Relaxed structures from a DFT study of interstitial H at the coincidence interface of C54 TiSi2(001) with Si-terminated 3C-SiC(111)

They can include metastable forms and reference structures, such as a clean host or a free molecule. Learned potentials proposed many of the starting structures, and made any amorphous part.

A slab (C28HSi70Ti21, net moment 1 μB), relaxed in r2SCAN with the first 23 atoms held:
120
Lattice="7.1153 4.1324 0 -7.1577 4.1324 0 0 0 36.32" pbc="T T F"
Si 2.013 2.316 14.02
Si -1.06 2.913 13.993
Si 0.956 5.28 13.977
Si -2.12 5.855 14.02
Si -0.066 8.226 14.012
Si -4.133 3.515 14.056
Si 4.022 4.667 14.057
C -3.802 5.279 14.547
C 0.277 1.771 14.618
C -0.731 4.649 14.614
C -2.76 2.281 14.693
C 5.426 3.492 14.686
C 2.333 4.121 14.692
C 1.263 7.054 14.693
Ti -1.344 1.059 16.422
Si 0.933 2.021 16.514
Si -1.376 4.418 16.481
Ti 0.907 5.341 16.52
Si -3.173 2.805 16.6
Si 2.775 3.618 16.587
Si -6.112 3.726 16.58
Si -1.448 6.82 16.588
Ti -3.806 5.271 16.728
Si 2.006 2.318 6.502
Si -1.057 2.916 6.504
Si -4.112 3.499 6.5
Si 4.035 4.677 6.502
Si 0.969 5.273 6.504
Si -2.089 5.854 6.5
Si -0.063 8.226 6.503
C 0.304 1.733 7.103
C -2.753 2.316 7.102
C 5.397 3.494 7.097
C 2.332 4.092 7.099
C -0.728 4.682 7.11
C -3.79 5.271 7.101
C 1.302 7.045 7.101
Si 0.304 1.729 9.001
Si -2.756 2.318 8.999
Si 5.394 3.498 8.995
Si 2.331 4.09 8.997
Si -0.733 4.682 9.002
Si -3.791 5.273 8.999
Si 1.302 7.043 9
C -1.395 1.134 9.616
C 3.695 2.912 9.617
C 0.629 3.502 9.614
C -2.433 4.091 9.619
C -5.487 4.681 9.621
C 2.664 5.857 9.62
C -0.396 6.454 9.614
Si -1.398 1.134 11.506
Si 3.695 2.909 11.511
Si 0.625 3.494 11.5
Si -2.439 4.093 11.512
Si -5.484 4.683 11.516
Si 2.671 5.859 11.511
Si -0.405 6.46 11.501
C 1.986 2.336 12.121
C -1.083 2.905 12.113
C -4.131 3.482 12.143
C 0.964 5.272 12.117
C -2.089 5.869 12.121
C -0.07 8.229 12.126
C 4.029 4.672 12.152
Ti -0.231 3.202 18.559
Si -0.165 0.465 18.717
Si -2.612 1.711 18.679
Ti -4.9 3.178 18.684
Ti 4.454 3.221 18.678
Si 2.185 4.675 18.695
Si -0.288 5.94 18.739
Si 2.099 1.778 18.829
Si -2.561 4.633 18.83
Si -0.264 1.812 20.804
Ti -2.599 3.168 20.846
Si -0.191 4.58 20.808
Ti 2.147 3.231 20.857
Si -4.973 4.566 20.865
Si 4.582 4.584 20.862
Si 2.091 5.944 20.862
Si -2.637 5.973 20.865
Ti -0.244 7.334 20.863
Ti 0.967 1.135 22.972
Si -1.364 2.549 22.973
Si 3.364 2.523 22.976
Si -3.822 3.87 22.98
Si 0.921 3.871 22.989
Si 5.687 3.865 22.976
Ti -1.419 5.257 22.971
Ti 3.337 5.271 22.993
Si 0.987 6.652 22.985
Ti -1.401 1.133 25.078
Si -3.772 2.543 25.133
Si 0.992 2.538 25.101
Si -6.202 3.844 25.108
Si -1.483 3.869 25.122
Si 3.328 3.862 25.09
Ti -3.792 5.27 25.109
Ti 0.937 5.266 25.139
Si -1.375 6.649 25.115
Si -0.105 0.597 27.161
Si -2.608 1.782 27.206
Si 2.117 1.789 27.246
Ti 4.528 3.177 27.207
Si 2.158 4.541 27.236
Ti -5 3.182 27.335
Ti -0.244 3.196 27.264
Si -2.638 4.606 27.323
Si -0.373 5.846 27.304
Si 0.053 7.469 29.087
Si -4.33 4.83 29.297
Si 2.344 5.713 29.325
Ti -2.505 3.027 29.373
Ti 2.222 3.175 29.41
Si 4.583 4.546 29.366
Si -0.114 1.845 29.483
Ti -2.057 6.037 29.538
Si -0.126 4.263 29.718
H 4.039 3.261 30.521

A slab (C28HSi70Ti21, net moment 1 μB), relaxed in r2SCAN with the first 23 atoms held:
120
Lattice="7.1153 4.1324 0 -7.1577 4.1324 0 0 0 36.32" pbc="T T F"
Si 2.013 2.316 14.02
Si -1.06 2.913 13.993
Si 0.956 5.28 13.977
Si -2.12 5.855 14.02
Si -0.066 8.226 14.012
Si -4.133 3.515 14.056
Si 4.022 4.667 14.057
C -3.802 5.279 14.547
C 0.277 1.771 14.618
C -0.731 4.649 14.614
C -2.76 2.281 14.693
C 5.426 3.492 14.686
C 2.333 4.121 14.692
C 1.263 7.054 14.693
Ti -1.344 1.059 16.422
Si 0.933 2.021 16.514
Si -1.376 4.418 16.481
Ti 0.907 5.341 16.52
Si -3.173 2.805 16.6
Si 2.775 3.618 16.587
Si -6.112 3.726 16.58
Si -1.448 6.82 16.588
Ti -3.806 5.271 16.728
Si 2.006 2.318 6.502
Si -1.057 2.916 6.504
Si -4.112 3.499 6.5
Si 4.035 4.677 6.501
Si 0.969 5.273 6.504
Si -2.089 5.854 6.5
Si -0.063 8.226 6.503
C 0.304 1.733 7.103
C -2.753 2.316 7.102
C 5.397 3.494 7.097
C 2.332 4.092 7.099
C -0.728 4.682 7.11
C -3.79 5.271 7.101
C 1.302 7.045 7.101
Si 0.304 1.729 9.001
Si -2.756 2.318 8.999
Si 5.394 3.498 8.995
Si 2.331 4.09 8.997
Si -0.733 4.682 9.002
Si -3.791 5.273 8.999
Si 1.302 7.043 9
C -1.395 1.134 9.616
C 3.695 2.912 9.617
C 0.629 3.502 9.614
C -2.433 4.091 9.619
C -5.487 4.681 9.621
C 2.664 5.857 9.62
C -0.396 6.454 9.614
Si -1.398 1.134 11.506
Si 3.695 2.909 11.511
Si 0.625 3.494 11.5
Si -2.439 4.093 11.512
Si -5.484 4.683 11.516
Si 2.671 5.859 11.511
Si -0.405 6.46 11.501
C 1.986 2.336 12.121
C -1.083 2.905 12.113
C -4.131 3.482 12.143
C 0.964 5.272 12.117
C -2.089 5.87 12.121
C -0.07 8.229 12.126
C 4.029 4.672 12.152
Ti -0.23 3.203 18.559
Si -0.166 0.466 18.717
Si -2.611 1.712 18.679
Ti -4.9 3.179 18.682
Ti 4.454 3.22 18.678
Si 2.185 4.675 18.694
Si -0.289 5.942 18.739
Si 2.1 1.776 18.828
Si -2.562 4.631 18.831
Si -0.263 1.815 20.805
Ti -2.601 3.166 20.848
Si -0.196 4.582 20.808
Ti 2.147 3.232 20.854
Si -4.971 4.565 20.863
Si 4.582 4.582 20.862
Si 2.086 5.946 20.858
Si -2.636 5.97 20.865
Ti -0.247 7.336 20.863
Ti 0.968 1.137 22.969
Si -1.368 2.537 22.98
Si 3.364 2.525 22.971
Si -3.825 3.864 22.983
Si 0.917 3.871 22.976
Si 5.686 3.873 22.982
Ti -1.419 5.256 22.973
Ti 3.332 5.273 22.985
Si 0.986 6.661 22.98
Ti -1.406 1.129 25.11
Si -3.75 2.539 25.132
Si 0.973 2.547 25.091
Si -6.199 3.858 25.111
Si -1.467 3.857 25.13
Si 3.306 3.874 25.09
Ti -3.788 5.273 25.097
Ti 0.933 5.272 25.116
Si -1.383 6.659 25.109
Si -0.075 0.605 27.202
Si 2.101 1.823 27.2
Ti 4.473 3.137 27.193
Si 2.146 4.589 27.213
Si -2.604 1.731 27.284
Ti -4.965 3.214 27.322
Ti -0.222 3.223 27.292
Si -2.605 4.591 27.288
Si -0.325 5.899 27.26
Si 0.242 7.425 29.111
Si -4.24 4.939 29.234
Ti -2.504 3.053 29.439
Ti 2.222 3.239 29.351
Si 4.597 4.5 29.405
Si 2.456 5.793 29.408
Ti -1.847 5.963 29.403
Si -0.146 1.816 29.516
Si -0.083 4.189 29.817
H -4.009 2.586 30.6

A slab (C28HSi70Ti21, net moment 1 μB), relaxed in r2SCAN with the first 23 atoms held:
120
Lattice="7.1153 4.1324 0 -7.1577 4.1324 0 0 0 36.32" pbc="T T F"
Si 2.013 2.316 14.02
Si -1.06 2.913 13.993
Si 0.956 5.28 13.977
Si -2.12 5.855 14.02
Si -0.066 8.226 14.012
Si -4.133 3.515 14.056
Si 4.022 4.667 14.057
C -3.802 5.279 14.547
C 0.277 1.771 14.618
C -0.731 4.649 14.614
C -2.76 2.281 14.693
C 5.426 3.492 14.686
C 2.333 4.121 14.692
C 1.263 7.054 14.693
Ti -1.344 1.059 16.422
Si 0.933 2.021 16.514
Si -1.376 4.418 16.481
Ti 0.907 5.341 16.52
Si -3.173 2.805 16.6
Si 2.775 3.618 16.587
Si -6.112 3.726 16.58
Si -1.448 6.82 16.588
Ti -3.806 5.271 16.728
Si 2.005 2.318 6.502
Si -1.057 2.916 6.504
Si -4.112 3.499 6.5
Si 4.035 4.677 6.502
Si 0.969 5.273 6.504
Si -2.089 5.854 6.5
Si -0.063 8.226 6.503
C 0.304 1.733 7.103
C -2.753 2.316 7.102
C 5.397 3.494 7.097
C 2.332 4.092 7.099
C -0.728 4.682 7.11
C -3.79 5.271 7.101
C 1.301 7.046 7.101
Si 0.304 1.729 9.001
Si -2.756 2.318 8.999
Si 5.394 3.498 8.995
Si 2.331 4.09 8.997
Si -0.733 4.682 9.002
Si -3.792 5.273 8.999
Si 1.302 7.043 9
C -1.395 1.134 9.616
C 3.695 2.912 9.617
C 0.629 3.502 9.614
C -2.433 4.091 9.619
C -5.487 4.682 9.621
C 2.664 5.857 9.62
C -0.396 6.454 9.614
Si -1.398 1.134 11.506
Si 3.695 2.909 11.511
Si 0.625 3.494 11.5
Si -2.439 4.093 11.512
Si -5.484 4.683 11.516
Si 2.671 5.859 11.511
Si -0.405 6.46 11.501
C 1.986 2.336 12.121
C -1.083 2.905 12.113
C -4.131 3.482 12.143
C 0.964 5.272 12.117
C -2.089 5.87 12.121
C -0.07 8.229 12.126
C 4.029 4.672 12.152
Ti -0.23 3.203 18.558
Si -0.165 0.467 18.715
Si -2.61 1.714 18.68
Ti -4.899 3.179 18.683
Ti 4.454 3.221 18.679
Si 2.184 4.675 18.693
Si -0.288 5.942 18.738
Si 2.1 1.777 18.828
Si -2.561 4.631 18.831
Si -0.264 1.814 20.803
Si -0.193 4.583 20.808
Ti -2.599 3.168 20.851
Ti 2.149 3.232 20.855
Si -4.969 4.566 20.864
Si 4.583 4.583 20.863
Si 2.089 5.946 20.858
Si -2.635 5.971 20.868
Ti -0.245 7.336 20.859
Ti 0.971 1.143 22.971
Si -1.361 2.542 22.981
Si 3.365 2.524 22.977
Si -3.819 3.869 22.987
Si 0.919 3.87 22.979
Si 5.69 3.874 22.974
Ti -1.415 5.254 22.977
Ti 3.335 5.271 22.988
Si 0.987 6.661 22.974
Ti -1.406 1.123 25.102
Si -3.744 2.534 25.13
Si 0.967 2.549 25.11
Si -6.194 3.857 25.087
Si -1.462 3.856 25.14
Si 3.31 3.873 25.091
Ti -3.785 5.273 25.111
Ti 0.939 5.271 25.117
Si -1.387 6.652 25.107
Si -0.083 0.574 27.169
Si 2.103 1.794 27.227
Ti 4.479 3.131 27.19
Si 2.134 4.58 27.225
Si -0.333 5.915 27.246
Si -2.594 1.729 27.26
Ti -4.958 3.221 27.292
Ti -0.221 3.21 27.338
Si -2.598 4.584 27.304
Si 0.254 7.394 29.121
Si -4.203 4.916 29.265
Si 2.424 5.781 29.268
Si -0.198 1.669 29.433
Ti -2.47 3 29.396
Ti 2.197 3.204 29.395
Si 4.632 4.46 29.438
Ti -1.833 5.965 29.416
Si -0.143 4.106 29.848
H 0.996 3.658 30.87

A slab (C28HSi70Ti21, net moment 1 μB), relaxed in r2SCAN with the first 23 atoms held:
120
Lattice="7.1153 4.1324 0 -7.1577 4.1324 0 0 0 36.32" pbc="T T F"
Si 2.013 2.316 14.02
Si -1.06 2.913 13.993
Si 0.956 5.28 13.977
Si -2.12 5.855 14.02
Si -0.066 8.226 14.012
Si -4.133 3.515 14.056
Si 4.022 4.667 14.057
C -3.802 5.279 14.547
C 0.277 1.771 14.618
C -0.731 4.649 14.614
C -2.76 2.281 14.693
C 5.426 3.492 14.686
C 2.333 4.121 14.692
C 1.263 7.054 14.693
Ti -1.344 1.059 16.422
Si 0.933 2.021 16.514
Si -1.376 4.418 16.481
Ti 0.907 5.341 16.52
Si -3.173 2.805 16.6
Si 2.775 3.618 16.587
Si -6.112 3.726 16.58
Si -1.448 6.82 16.588
Ti -3.806 5.271 16.728
Si 2.005 2.318 6.502
Si -1.057 2.916 6.504
Si -4.112 3.499 6.5
Si 4.035 4.677 6.501
Si 0.968 5.273 6.504
Si -2.089 5.854 6.5
Si -0.063 8.226 6.503
C 0.304 1.733 7.103
C -2.753 2.316 7.102
C 5.397 3.494 7.097
C 2.332 4.092 7.099
C -0.728 4.682 7.11
C -3.79 5.271 7.101
C 1.301 7.046 7.101
Si 0.304 1.729 9.001
Si -2.756 2.318 8.999
Si 5.394 3.498 8.995
Si 2.331 4.09 8.997
Si -0.733 4.682 9.002
Si -3.792 5.273 8.999
Si 1.302 7.044 9
C -1.395 1.134 9.616
C 3.695 2.912 9.617
C 0.629 3.503 9.614
C -2.433 4.091 9.619
C -5.487 4.682 9.621
C 2.664 5.857 9.62
C -0.396 6.454 9.614
Si -1.398 1.134 11.506
Si 3.695 2.909 11.511
Si 0.625 3.494 11.5
Si -2.439 4.093 11.511
Si -5.484 4.683 11.516
Si 2.671 5.859 11.511
Si -0.405 6.46 11.501
C 1.986 2.336 12.121
C -1.083 2.905 12.113
C -4.131 3.482 12.143
C 0.964 5.272 12.117
C -2.089 5.87 12.121
C -0.07 8.229 12.126
C 4.029 4.672 12.152
Ti -0.23 3.203 18.56
Si -0.166 0.467 18.716
Si -2.612 1.712 18.68
Ti -4.899 3.178 18.683
Ti 4.454 3.221 18.679
Si 2.185 4.675 18.695
Si -0.288 5.942 18.738
Si 2.1 1.777 18.828
Si -2.561 4.632 18.831
Si -0.264 1.814 20.803
Ti -2.6 3.167 20.849
Si -0.196 4.583 20.809
Ti 2.148 3.232 20.854
Si -4.97 4.565 20.863
Si 4.582 4.583 20.864
Si 2.09 5.944 20.858
Si -2.636 5.972 20.866
Ti -0.245 7.335 20.861
Ti 0.968 1.135 22.968
Si -1.364 2.541 22.976
Si 3.363 2.522 22.975
Si -3.824 3.865 22.983
Si 0.916 3.875 22.976
Si 5.688 3.867 22.979
Ti -1.421 5.258 22.975
Ti 3.335 5.269 22.992
Si 0.988 6.66 22.979
Ti -1.412 1.13 25.095
Si -3.759 2.537 25.138
Si 0.979 2.545 25.082
Si -6.201 3.849 25.099
Si -1.474 3.859 25.125
Si 3.325 3.865 25.096
Ti -3.783 5.266 25.104
Ti 0.938 5.271 25.119
Si -1.387 6.65 25.123
Si -0.106 0.594 27.159
Si 2.097 1.803 27.192
Ti 4.506 3.141 27.222
Si 2.136 4.534 27.192
Si -2.582 1.761 27.264
Ti -4.983 3.185 27.325
Ti -0.229 3.208 27.274
Si -2.604 4.58 27.305
Si -0.341 5.863 27.279
Si 0.071 7.479 29.076
Si -4.315 4.877 29.208
Si 2.51 5.679 29.242
Ti 2.295 3.164 29.342
Ti -2.435 3.034 29.445
Si -0.075 1.822 29.468
Si 4.694 4.469 29.496
Ti -1.873 5.807 29.532
Si 0.073 4.249 29.717
H -2.412 4.428 30.654

A slab (C28HSi70Ti21, net moment 6 μB), relaxed in r2SCAN with the first 23 atoms held:
120
Lattice="7.1153 4.1324 0 -7.1577 4.1324 0 0 0 36.32" pbc="T T F"
Si 2.013 2.316 14.02
Si -1.06 2.913 13.993
Si 0.956 5.28 13.977
Si -2.12 5.855 14.02
Si -0.066 8.226 14.012
Si -4.133 3.515 14.056
Si 4.022 4.667 14.057
C -3.802 5.279 14.547
C 0.277 1.771 14.618
C -0.731 4.649 14.614
C -2.76 2.281 14.693
C 5.426 3.492 14.686
C 2.333 4.121 14.692
C 1.263 7.054 14.693
Ti -1.344 1.059 16.422
Si 0.933 2.021 16.514
Si -1.376 4.418 16.481
Ti 0.907 5.341 16.52
Si -3.173 2.805 16.6
Si 2.775 3.618 16.587
Si -6.112 3.726 16.58
Si -1.448 6.82 16.588
Ti -3.806 5.271 16.728
H -4.113 3.5 4.991
Si 2.006 2.318 6.502
Si -1.056 2.908 6.504
Si -4.116 3.5 6.476
Si 4.034 4.682 6.502
Si 0.972 5.272 6.504
Si -2.093 5.861 6.5
Si -0.06 8.22 6.505
C 0.307 1.728 7.108
C -2.76 2.325 7.102
C 5.396 3.499 7.103
C 2.335 4.089 7.105
C -0.728 4.682 7.104
C -3.791 5.263 7.101
C 1.311 7.044 7.103
Si 0.305 1.727 9.004
Si -2.756 2.319 8.996
Si 5.394 3.499 8.998
Si 2.332 4.089 9.001
Si -0.733 4.682 8.999
Si -3.791 5.272 8.996
Si 1.302 7.042 8.998
C -1.396 1.137 9.616
C 3.696 2.91 9.617
C 0.629 3.503 9.614
C -2.432 4.092 9.619
C -5.486 4.681 9.623
C 2.665 5.856 9.622
C -0.395 6.454 9.612
Si -1.398 1.135 11.506
Si 3.695 2.908 11.511
Si 0.625 3.494 11.501
Si -2.439 4.093 11.511
Si -5.484 4.683 11.517
Si 2.671 5.859 11.512
Si -0.405 6.46 11.5
C 1.986 2.336 12.121
C -1.083 2.905 12.113
C -4.131 3.482 12.144
C 0.964 5.272 12.117
C -2.089 5.87 12.121
C -0.07 8.229 12.125
C 4.029 4.671 12.152
Ti -0.23 3.203 18.558
Si -0.165 0.467 18.717
Si -2.611 1.714 18.68
Ti -4.899 3.179 18.683
Ti 4.455 3.221 18.679
Si 2.185 4.675 18.694
Si -0.289 5.941 18.739
Si 2.101 1.778 18.828
Si -2.561 4.631 18.83
Si -0.264 1.815 20.803
Si -0.193 4.582 20.808
Ti -2.6 3.168 20.85
Ti 2.148 3.232 20.854
Si -4.97 4.566 20.863
Si 4.581 4.584 20.863
Si 2.09 5.945 20.858
Si -2.636 5.971 20.866
Ti -0.246 7.336 20.861
Ti 0.969 1.14 22.968
Si -1.363 2.542 22.978
Si 3.365 2.524 22.975
Si -3.822 3.869 22.986
Si 0.917 3.871 22.978
Si 5.688 3.871 22.978
Ti -1.417 5.257 22.973
Ti 3.334 5.271 22.991
Si 0.988 6.66 22.976
Ti -1.407 1.127 25.099
Si -3.754 2.538 25.136
Si 0.979 2.549 25.098
Si -6.2 3.854 25.095
Si -1.466 3.859 25.127
Si 3.319 3.868 25.092
Ti -3.788 5.275 25.107
Ti 0.939 5.272 25.116
Si -1.384 6.65 25.115
Si -0.078 0.6 27.163
Si 2.104 1.797 27.226
Ti 4.486 3.134 27.209
Si 2.124 4.553 27.214
Si -2.597 1.731 27.265
Ti -4.969 3.206 27.317
Ti -0.241 3.208 27.299
Si -2.605 4.585 27.294
Si -0.328 5.883 27.257
Si 0.169 7.462 29.084
Si -4.215 4.895 29.258
Si 2.446 5.723 29.261
Ti -2.442 3.018 29.392
Ti 2.239 3.197 29.378
Ti -1.845 5.941 29.422
Si -0.096 1.803 29.497
Si 4.681 4.487 29.457
Si -0.057 4.172 29.825

A slab (C28HSi70Ti21, net moment 7 μB), relaxed in r2SCAN with the first 23 atoms held:
120
Lattice="7.1153 4.1324 0 -7.1577 4.1324 0 0 0 36.32" pbc="T T F"
Si 2.013 2.316 14.02
Si -1.06 2.913 13.993
Si 0.956 5.28 13.977
Si -2.12 5.855 14.02
Si -0.066 8.226 14.012
Si -4.133 3.515 14.056
Si 4.022 4.667 14.057
C -3.802 5.279 14.547
C 0.277 1.771 14.618
C -0.731 4.649 14.614
C -2.76 2.281 14.693
C 5.426 3.492 14.686
C 2.333 4.121 14.692
C 1.263 7.054 14.693
Ti -1.344 1.059 16.422
Si 0.933 2.021 16.514
Si -1.376 4.418 16.481
Ti 0.907 5.341 16.52
Si -3.173 2.805 16.6
Si 2.775 3.618 16.587
Si -6.112 3.726 16.58
Si -1.448 6.82 16.588
Ti -3.806 5.271 16.728
Si 2.005 2.319 6.498
Si -1.055 2.909 6.499
Si -4.116 3.5 6.498
Si 4.033 4.68 6.498
Si 0.972 5.271 6.499
Si -2.091 5.861 6.495
Si -0.061 8.222 6.5
C 0.308 1.728 7.106
C -2.753 2.319 7.103
C 5.396 3.499 7.101
C 2.334 4.09 7.103
C -0.728 4.681 7.101
C -3.789 5.272 7.103
C 1.303 7.042 7.105
Si 0.305 1.727 9.002
Si -2.756 2.319 9
Si 5.394 3.499 8.996
Si 2.332 4.089 8.999
Si -0.733 4.682 8.997
Si -3.791 5.272 8.999
Si 1.302 7.042 9.002
C -1.395 1.135 9.617
C 3.696 2.911 9.618
C 0.629 3.503 9.613
C -2.432 4.092 9.618
C -5.486 4.681 9.623
C 2.665 5.856 9.621
C -0.397 6.453 9.614
Si -1.398 1.135 11.507
Si 3.695 2.909 11.511
Si 0.625 3.494 11.499
Si -2.438 4.093 11.511
Si -5.484 4.683 11.517
Si 2.671 5.859 11.512
Si -0.405 6.46 11.5
C 1.986 2.336 12.121
C -1.083 2.905 12.113
C -4.13 3.482 12.143
C 0.964 5.272 12.117
C -2.089 5.869 12.121
C -0.07 8.229 12.125
C 4.029 4.672 12.152
Ti -0.233 3.2 18.558
Si -0.167 0.464 18.716
Si -2.615 1.71 18.679
Ti -4.902 3.175 18.683
Ti 4.453 3.218 18.678
Si 2.183 4.671 18.695
Si -0.291 5.938 18.739
Si 2.098 1.775 18.829
Si -2.563 4.629 18.831
Si -0.269 1.812 20.802
Si -0.196 4.577 20.807
Ti -2.604 3.164 20.85
Ti 2.144 3.228 20.857
Si -4.975 4.561 20.863
Si 4.579 4.58 20.862
Si 2.086 5.942 20.858
Si -2.639 5.969 20.865
Ti -0.249 7.333 20.861
Ti 0.962 1.132 22.966
Si -1.369 2.539 22.977
Si 3.358 2.513 22.976
Si -3.827 3.864 22.988
Si 0.915 3.867 22.982
Si 5.683 3.865 22.978
Ti -1.422 5.252 22.972
Ti 3.331 5.268 22.988
Si 0.983 6.653 22.979
Ti -1.42 1.128 25.095
Si -3.766 2.533 25.135
Si 0.979 2.535 25.095
Si -6.206 3.848 25.095
Si -1.481 3.862 25.128
Si 3.316 3.857 25.082
Ti -3.797 5.268 25.116
Ti 0.927 5.266 25.123
Si -1.383 6.642 25.109
Si -0.118 0.581 27.161
Si 2.057 1.749 27.22
Ti 4.52 3.18 27.196
Si 2.133 4.523 27.201
Si -2.619 1.744 27.268
Ti -4.996 3.185 27.315
Ti -0.243 3.189 27.275
Si -2.619 4.563 27.305
Si -0.36 5.858 27.276
H 3.712 2.313 28.603
Si 0.116 7.453 29.078
Si 2.481 5.677 29.256
Ti -2.479 3.038 29.404
Ti 2.216 3.142 29.358
Si -4.4 4.741 29.387
Si -0.144 1.817 29.489
Ti -1.949 5.972 29.479
Si 4.692 4.488 29.566
Si -0.092 4.195 29.78

A slab (C28HSi70Ti21, net moment 7 μB), relaxed in r2SCAN with the first 23 atoms held:
120
Lattice="7.1153 4.1324 0 -7.1577 4.1324 0 0 0 36.32" pbc="T T F"
Si 2.013 2.316 14.02
Si -1.06 2.913 13.993
Si 0.956 5.28 13.977
Si -2.12 5.855 14.02
Si -0.066 8.226 14.012
Si -4.133 3.515 14.056
Si 4.022 4.667 14.057
C -3.802 5.279 14.547
C 0.277 1.771 14.618
C -0.731 4.649 14.614
C -2.76 2.281 14.693
C 5.426 3.492 14.686
C 2.333 4.121 14.692
C 1.263 7.054 14.693
Ti -1.344 1.059 16.422
Si 0.933 2.021 16.514
Si -1.376 4.418 16.481
Ti 0.907 5.341 16.52
Si -3.173 2.805 16.6
Si 2.775 3.618 16.587
Si -6.112 3.726 16.58
Si -1.448 6.82 16.588
Ti -3.806 5.271 16.728
Si 2.005 2.319 6.497
Si -1.055 2.909 6.499
Si -4.116 3.5 6.498
Si 4.033 4.68 6.497
Si 0.972 5.271 6.499
Si -2.091 5.861 6.495
Si -0.061 8.222 6.5
C 0.308 1.728 7.106
C -2.753 2.319 7.103
C 5.396 3.499 7.101
C 2.334 4.09 7.102
C -0.728 4.681 7.101
C -3.789 5.272 7.103
C 1.303 7.042 7.105
Si 0.305 1.727 9.002
Si -2.756 2.319 9
Si 5.394 3.499 8.996
Si 2.332 4.089 8.999
Si -0.733 4.682 8.997
Si -3.791 5.272 8.999
Si 1.302 7.042 9.002
C -1.395 1.135 9.617
C 3.696 2.911 9.618
C 0.629 3.503 9.613
C -2.432 4.092 9.618
C -5.486 4.68 9.623
C 2.665 5.856 9.621
C -0.397 6.453 9.614
Si -1.398 1.135 11.507
Si 3.695 2.909 11.511
Si 0.625 3.494 11.499
Si -2.438 4.093 11.511
Si -5.484 4.683 11.517
Si 2.671 5.859 11.512
Si -0.405 6.46 11.5
C 1.986 2.336 12.121
C -1.083 2.905 12.113
C -4.13 3.482 12.143
C 0.964 5.272 12.117
C -2.089 5.869 12.121
C -0.07 8.229 12.125
C 4.029 4.672 12.152
Ti -0.23 3.203 18.558
Si -0.164 0.466 18.717
Si -2.612 1.712 18.68
Ti -4.899 3.178 18.684
Ti 4.455 3.221 18.679
Si 2.185 4.675 18.694
Si -0.288 5.941 18.74
Si 2.1 1.779 18.828
Si -2.56 4.633 18.83
Si -0.263 1.814 20.803
Ti -2.598 3.168 20.846
Si -0.191 4.582 20.809
Ti 2.15 3.232 20.856
Si -4.971 4.566 20.864
Si 4.583 4.585 20.863
Si 2.093 5.944 20.861
Si -2.635 5.972 20.866
Ti -0.243 7.335 20.864
Ti 0.969 1.137 22.971
Si -1.361 2.548 22.973
Si 3.366 2.525 22.978
Si -3.82 3.872 22.979
Si 0.922 3.871 22.985
Si 5.688 3.867 22.977
Ti -1.417 5.259 22.976
Ti 3.338 5.271 22.995
Si 0.991 6.655 22.981
Ti -1.397 1.129 25.083
Si -3.765 2.542 25.136
Si 0.988 2.544 25.097
Si -6.194 3.845 25.103
Si -1.475 3.862 25.123
Si 3.329 3.867 25.098
Ti -3.783 5.27 25.108
Ti 0.938 5.269 25.129
Si -1.378 6.655 25.127
Si -0.079 0.597 27.152
Si -2.6 1.781 27.208
Si 2.112 1.789 27.223
Ti 4.497 3.163 27.235
Si 2.128 4.543 27.224
Ti -4.972 3.198 27.34
Ti -0.241 3.193 27.284
Si -2.61 4.603 27.315
Si -0.357 5.866 27.284
Si 0.149 7.46 29.074
Si -4.232 4.895 29.275
Si 2.426 5.689 29.308
Ti -2.477 3.015 29.367
Ti 2.171 3.176 29.362
Si 4.685 4.504 29.427
Si -0.135 1.805 29.492
Ti -1.922 6.022 29.516
Si -0.111 4.205 29.789
H 4.734 3.471 30.695
